Relaxed structures: P63/mmc MoS2(0001) on Pbam Ca2SnO4(010)

2 cells of MoS2(0001) on 1 of Ca2SnO4(010), with [11-20] along [001]; the film is strained by +4.5% and +2.9% in the plane and −1.4% along its normal. The learned potential PET-MAD placed the film on the substrate, for up to three pairs of terminations. DFT then relaxed up to 6 Å on each side of the interface, with the rest of the substrate held and the rest of the film rigid, and the same atoms of each slab alone.

The strained slab of P63/mmc MoS2(0001) alone (8 Mo and 16 S atoms), relaxed in r2SCAN+rVV10:
24
Lattice="3.2679 0 0 0 5.7479 0 0 0 34.56" pbc="T T F"
S 1.667 2.827 6.601
S 0.033 5.701 6.601
Mo 1.667 0.914 8.119
Mo 0.033 3.788 8.119
S 1.667 2.827 9.638
S 0.033 5.701 9.638
S 1.668 0.927 12.696
S 0.034 3.801 12.696
Mo 1.667 2.84 14.221
Mo 0.033 5.714 14.221
S 1.666 0.926 15.747
S 0.032 3.8 15.747
S 1.665 2.834 18.811
S 0.031 5.708 18.811
Mo 1.666 0.922 20.334
Mo 0.032 3.796 20.334
S 1.666 2.833 21.858
S 0.032 5.707 21.858
S 1.668 0.939 24.895
S 0.034 3.813 24.895
Mo 1.668 2.849 26.421
Mo 0.034 5.723 26.421
S 1.668 0.938 27.944
S 0.034 3.812 27.944

The interface (8 Ca, 8 Mo, 16 O, 16 S and 4 Sn atoms), relaxed in r2SCAN+rVV10:
52
Lattice="3.2679 0 0 0 5.7479 0 0 0 56" pbc="T T F"
O 1.631 3.879 7.114
Ca 3.266 5.237 7.351
O 0 1.515 8.42
Sn 1.634 2.851 8.85
O 3.267 4.139 9.43
Ca 0.001 0.41 10.672
O 1.634 2.075 10.732
O 1.633 4.96 11.849
Ca 0 3.277 11.945
O 0 1.305 13.228
Sn 1.634 0 13.704
O 0 4.443 14.179
Ca 0 2.471 15.462
O 1.634 0.786 15.574
O 1.634 3.66 16.674
Ca 0 5.345 16.785
O 0 1.569 18.069
Sn 1.634 2.874 18.544
O 0 4.179 19.019
Ca 0 0.409 20.319
O 1.634 2.091 20.407
O 1.634 4.961 21.534
Ca 0 3.289 21.579
O 0 1.286 22.849
Sn 1.634 5.741 23.411
O 0 4.416 23.847
Ca 0 2.414 24.941
O 1.634 1.011 25.15
S 0.001 0.279 27.521
S 1.635 3.199 27.526
Mo 0.001 2.192 29.028
Mo 1.635 5.104 29.063
S 1.635 3.161 30.549
S 0.001 0.313 30.58
S 0.002 2.199 33.653
S 1.635 5.073 33.653
Mo 0.001 0.287 35.178
Mo 1.635 3.161 35.178
S 0 2.2 36.704
S 1.634 5.074 36.704
S 3.267 0.292 39.768
S 1.633 3.166 39.768
Mo 0 2.205 41.291
Mo 1.634 5.079 41.291
S 0 0.293 42.815
S 1.634 3.167 42.815
S 0.002 2.187 45.853
S 1.636 5.061 45.853
Mo 0.002 0.277 47.378
Mo 1.636 3.151 47.378
S 0.002 2.189 48.901
S 1.636 5.063 48.901

The interface (8 Ca, 8 Mo, 16 O, 16 S and 4 Sn atoms), relaxed in r2SCAN+rVV10:
52
Lattice="3.2679 0 0 0 5.7479 0 0 0 56" pbc="T T F"
O 1.634 0.706 7.272
Ca 0.001 2.175 7.274
O 1.634 3.589 8.251
Ca 0.001 5.294 8.4
O 3.267 1.556 9.72
Sn 1.634 2.86 10.156
O 0 4.165 10.63
Ca 0 0.403 11.913
O 1.634 2.088 12.025
O 1.634 4.962 13.124
Ca 0 3.277 13.236
O 0 1.305 14.519
Sn 1.634 0 14.994
O 0 4.443 15.47
Ca 0 2.471 16.753
O 1.634 0.786 16.865
O 1.634 3.66 17.964
Ca 0 5.345 18.076
O 0 1.569 19.359
Sn 1.634 2.874 19.835
O 0 4.176 20.28
Ca 3.268 0.401 21.524
O 1.634 2.093 21.713
O 1.633 4.969 22.717
Ca 3.267 3.277 22.966
O 3.267 1.32 24.213
Sn 1.633 0.035 24.552
O 3.267 4.602 25.069
S 1.633 0.188 27.428
S 3.266 3.027 27.397
Mo 3.266 1.146 28.939
Mo 1.632 3.989 28.913
S 1.632 0.161 30.442
S 3.266 3.05 30.448
S 3.263 1.145 33.519
S 1.629 4.019 33.519
Mo 1.628 0.183 35.044
Mo 3.262 3.057 35.044
S 3.262 1.144 36.569
S 1.628 4.018 36.569
S 1.626 0.178 39.633
S 3.26 3.052 39.633
Mo 3.262 1.139 41.156
Mo 1.628 4.013 41.156
S 1.628 0.177 42.68
S 3.261 3.051 42.68
S 3.264 1.157 45.718
S 1.63 4.031 45.718
Mo 1.629 0.193 47.243
Mo 3.263 3.067 47.243
S 3.263 1.155 48.767
S 1.629 4.029 48.767
